Relaxed surfaces of AsHf4N4Br2 (R-3m)

Miller indices refer to the conventional cell with roughly a = 3.6 Å, c = 50.3 Å. A slab's termination, or an adsorbate's site, needn't be the most stable one. Unless it was free, the lattice is the bulk crystal's, which may come from another functional.

A (0001) slab (1 As, 2 Br, 4 Hf and 4 N atoms), relaxed in r2SCAN+rVV10:
11
Lattice="3.5695 0 0 -1.7848 3.0913 0 0 0 28.5044" pbc="T T F"
Br 0 0 7.499
Hf 0 2.061 9.486
N 1.785 1.03 9.924
N 0 2.061 11.663
Hf 1.785 1.03 12.101
As 0 0 14.252
Hf 0 2.061 16.404
N 1.785 1.03 16.842
N 0 2.061 18.58
Hf 1.785 1.03 19.019
Br 0 0 21.006
